Relaxed structures: KAg3CdC6N6

Biaxial strain was applied to KAg3CdC6N6 in the (0001) plane. Positive strain is tensile. The atoms and the rest of the lattice relaxed, so that the only stress is the imposed one.

KAg3CdC6N6 (P312), relaxed in PBEsol (VASP):
{"group": "P312", "cell": {"a": 6.737, "c": 8.415}, "sites": [["Ag", "3k", 0.3536, 0.1768, 0.5], ["C", "6l", 0.3412, 0.025, 0.2913], ["Cd", "1c", "1/3", "2/3", 0], ["K", "1a", 0, 0, 0], ["N", "6l", 0.065, 0.3931, 0.1695]]}

KAg3CdC6N6 (P312), relaxed in MS1 (VASP):
{"group": "P312", "cell": {"a": 7.015, "c": 8.332}, "sites": [["Ag", "3k", 0.356, 0.178, 0.5], ["C", "6l", 0.3414, 0.0229, 0.2902], ["Cd", "1c", "1/3", "2/3", 0], ["K", "1a", 0, 0, 0], ["N", "6l", 0.0693, 0.3945, 0.17]]}

KAg3CdC6N6 (P312), +0.5% biaxial strain in the (0001) plane, relaxed in r2SCAN (VASP):
{"group": "P312", "cell": {"a": 6.798, "c": 8.46}, "sites": [["Ag", "3k", 0.3469, 0.1734, 0.5], ["C", "6l", 0.3383, 0.0233, 0.2898], ["Cd", "1c", "1/3", "2/3", 0], ["K", "1a", 0, 0, 0], ["N", "6l", 0.0645, 0.3924, 0.1693]]}

KAg3CdC6N6 (P312), +0.5% biaxial strain in the (0001) plane, relaxed in PBEsol (VASP):
{"group": "P312", "cell": {"a": 6.771, "c": 8.389}, "sites": [["Ag", "3k", 0.3555, 0.1777, 0.5], ["C", "6l", 0.3417, 0.0248, 0.2912], ["Cd", "1c", "1/3", "2/3", 0], ["K", "1a", 0, 0, 0], ["N", "6l", 0.066, 0.3935, 0.1695]]}

KAg3CdC6N6 (P312), +0.5% biaxial strain in the (0001) plane, relaxed in MS1 (VASP):
{"group": "P312", "cell": {"a": 7.053, "c": 8.304}, "sites": [["Ag", "3k", 0.3559, 0.178, 0.5], ["C", "6l", 0.3411, 0.0223, 0.2902], ["Cd", "1c", "1/3", "2/3", 0], ["K", "1a", 0, 0, 0], ["N", "6l", 0.0704, 0.395, 0.1701]]}

KAg3CdC6N6 (P312), +1% biaxial strain in the (0001) plane, relaxed in r2SCAN (VASP):
{"group": "P312", "cell": {"a": 6.831, "c": 8.434}, "sites": [["Ag", "3k", 0.348, 0.174, 0.5], ["C", "6l", 0.3386, 0.0231, 0.2897], ["Cd", "1c", "1/3", "2/3", 0], ["K", "1a", 0, 0, 0], ["N", "6l", 0.0655, 0.393, 0.1692]]}

KAg3CdC6N6 (P312), +1% biaxial strain in the (0001) plane, relaxed in PBEsol (VASP):
{"group": "P312", "cell": {"a": 6.805, "c": 8.363}, "sites": [["Ag", "3k", 0.3579, 0.1789, 0.5], ["C", "6l", 0.3426, 0.025, 0.2911], ["Cd", "1c", "1/3", "2/3", 0], ["K", "1a", 0, 0, 0], ["N", "6l", 0.0669, 0.3941, 0.1694]]}

KAg3CdC6N6 (P312), +1% biaxial strain in the (0001) plane, relaxed in MS1 (VASP):
{"group": "P312", "cell": {"a": 7.088, "c": 8.278}, "sites": [["Ag", "3k", 0.3561, 0.178, 0.5], ["C", "6l", 0.3411, 0.0219, 0.2901], ["Cd", "1c", "1/3", "2/3", 0], ["K", "1a", 0, 0, 0], ["N", "6l", 0.0715, 0.3956, 0.1701]]}

KAg3CdC6N6 (P312), +1.5% biaxial strain in the (0001) plane, relaxed in r2SCAN (VASP):
{"group": "P312", "cell": {"a": 6.865, "c": 8.409}, "sites": [["Ag", "3k", 0.3494, 0.1747, 0.5], ["C", "6l", 0.3388, 0.0228, 0.2896], ["Cd", "1c", "1/3", "2/3", 0], ["K", "1a", 0, 0, 0], ["N", "6l", 0.0667, 0.3934, 0.1692]]}

KAg3CdC6N6 (P312), +1.5% biaxial strain in the (0001) plane, relaxed in PBEsol (VASP):
{"group": "P312", "cell": {"a": 6.838, "c": 8.336}, "sites": [["Ag", "3k", 0.36, 0.18, 0.5], ["C", "6l", 0.3435, 0.0251, 0.291], ["Cd", "1c", "1/3", "2/3", 0], ["K", "1a", 0, 0, 0], ["N", "6l", 0.0677, 0.3947, 0.1694]]}

KAg3CdC6N6 (P312), +1.5% biaxial strain in the (0001) plane, relaxed in MS1 (VASP):
{"group": "P312", "cell": {"a": 7.123, "c": 8.252}, "sites": [["Ag", "3k", 0.3558, 0.1779, 0.5], ["C", "6l", 0.3408, 0.0213, 0.2901], ["Cd", "1c", "1/3", "2/3", 0], ["K", "1a", 0, 0, 0], ["N", "6l", 0.0725, 0.3962, 0.1701]]}

KAg3CdC6N6 (P312), +1.5% biaxial strain in the (0001) plane, other dimensions held, relaxed in r2SCAN (VASP):
{"group": "P312", "cell": {"a": 6.865, "c": 8.485}, "sites": [["Ag", "3k", 0.347, 0.1735, 0.5], ["C", "6l", 0.3371, 0.0214, 0.2906], ["Cd", "1c", "1/3", "2/3", 0], ["K", "1a", 0, 0, 0], ["N", "6l", 0.0679, 0.3933, 0.1712]]}

KAg3CdC6N6 (P312), +1.5% biaxial strain in the (0001) plane, other dimensions held, relaxed in PBEsol (VASP):
{"group": "P312", "cell": {"a": 6.838, "c": 8.415}, "sites": [["Ag", "3k", 0.3572, 0.1786, 0.5], ["C", "6l", 0.3415, 0.0235, 0.2921], ["Cd", "1c", "1/3", "2/3", 0], ["K", "1a", 0, 0, 0], ["N", "6l", 0.069, 0.3948, 0.1715]]}

KAg3CdC6N6 (P312), +1.5% biaxial strain in the (0001) plane, other dimensions held, relaxed in MS1 (VASP):
{"group": "P312", "cell": {"a": 7.123, "c": 8.33}, "sites": [["Ag", "3k", 0.3517, 0.1758, 0.5], ["C", "6l", 0.3382, 0.0195, 0.2912], ["Cd", "1c", "1/3", "2/3", 0], ["K", "1a", 0, 0, 0], ["N", "6l", 0.0736, 0.3961, 0.1721]]}
